Relaxed surfaces of MoPo2 (P63/mmc)

Miller indices refer to the conventional cell with roughly a = 3.7 Å, c = 14.3 Å. A slab's termination, or an adsorbate's site, needn't be the most stable one. Unless it was free, the lattice is the bulk crystal's, which may come from another functional.

A (0001) slab (2 Mo and 4 Po atoms), relaxed in r2SCAN+rVV10:
6
Lattice="3.6505 0 0 -1.8252 3.1614 0 0 0 25.5467" pbc="T T F"
Po 1.825 1.054 7.291
Mo 0 2.108 9.148
Po 1.825 1.054 11.009
Po 0 2.108 14.538
Mo 1.825 1.054 16.399
Po 0 2.108 18.256
